Relaxed crystal structures

Sr3Co2O6 (R-3c), relaxed in r2SCAN:
{"group": "R-3c", "cell": {"a": 9.529, "c": 10.568}, "sites": [["Sr", "18e", 0.3687, 0, 0.25], ["Co", "6a", 0, 0, 0.25], ["Co", "6b", 0, 0, 0], ["O", "36f", 0.0216, 0.1672, 0.3864]]}

Sr3CoGaO6 (R-3c), no spin, relaxed in r2SCAN:
{"group": "R-3c", "cell": {"a": 9.521, "c": 10.611}, "sites": [["Sr", "18e", 0.3703, 0, 0.25], ["Ga", "6a", 0, 0, 0.25], ["Co", "6b", 0, 0, 0], ["O", "36f", 0.0207, 0.1654, 0.3832]]}

Ca3CoMnO6 (R-3c), relaxed in r2SCAN:
{"group": "R-3c", "cell": {"a": 9.1, "c": 10.528}, "sites": [["Ca", "18e", 0.3623, 0, 0.25], ["Co", "6a", 0, 0, 0.25], ["Mn", "6b", 0, 0, 0], ["O", "36f", 0.024, 0.1776, 0.3918]]}

Sr3GdRhO6 (R-3c), relaxed in r2SCAN:
{"group": "R-3c", "cell": {"a": 9.793, "c": 11.413}, "sites": [["Sr", "18e", 0.3697, 0, 0.25], ["Gd", "6a", 0, 0, 0.25], ["Rh", "6b", 0, 0, 0], ["O", "36f", 0.0231, 0.1805, 0.3896]]}

Sr3FeRhO6 (R-3c), relaxed in r2SCAN:
{"group": "R-3c", "cell": {"a": 9.603, "c": 10.952}, "sites": [["Sr", "18e", 0.3701, 0, 0.25], ["Fe", "6a", 0, 0, 0.25], ["Rh", "6b", 0, 0, 0], ["O", "36f", 0.0198, 0.1706, 0.3789]]}

Sr3PbNiO6 (R-3c), relaxed in r2SCAN:
{"group": "R-3c", "cell": {"a": 9.694, "c": 11.385}, "sites": [["Sr", "18e", 0.3725, 0, 0.25], ["Pb", "6a", 0, 0, 0.25], ["Ni", "6b", 0, 0, 0], ["O", "36f", 0.0202, 0.1763, 0.3842]]}

Sr3PbNiO6 (R-3c), relaxed in r2SCAN:
{"group": "R-3c", "cell": {"a": 9.924, "c": 11.371}, "sites": [["Sr", "18e", 0.3578, 0, 0.25], ["Ni", "6a", 0, 0, 0.25], ["Pb", "6b", 0, 0, 0], ["O", "36f", 0.0305, 0.1817, 0.3811]]}

Sr3PbMgO6 (R-3c), no spin, relaxed in r2SCAN:
{"group": "R-3c", "cell": {"a": 9.782, "c": 11.307}, "sites": [["Sr", "18e", 0.3691, 0, 0.25], ["Pb", "6a", 0, 0, 0.25], ["Mg", "6b", 0, 0, 0], ["O", "36f", 0.0197, 0.1759, 0.3841]]}

Sr3PbMgO6 (R-3c), no spin, relaxed in r2SCAN:
{"group": "R-3c", "cell": {"a": 9.939, "c": 11.41}, "sites": [["Sr", "18e", 0.359, 0, 0.25], ["Mg", "6a", 0, 0, 0.25], ["Pb", "6b", 0, 0, 0], ["O", "36f", 0.024, 0.1788, 0.3806]]}
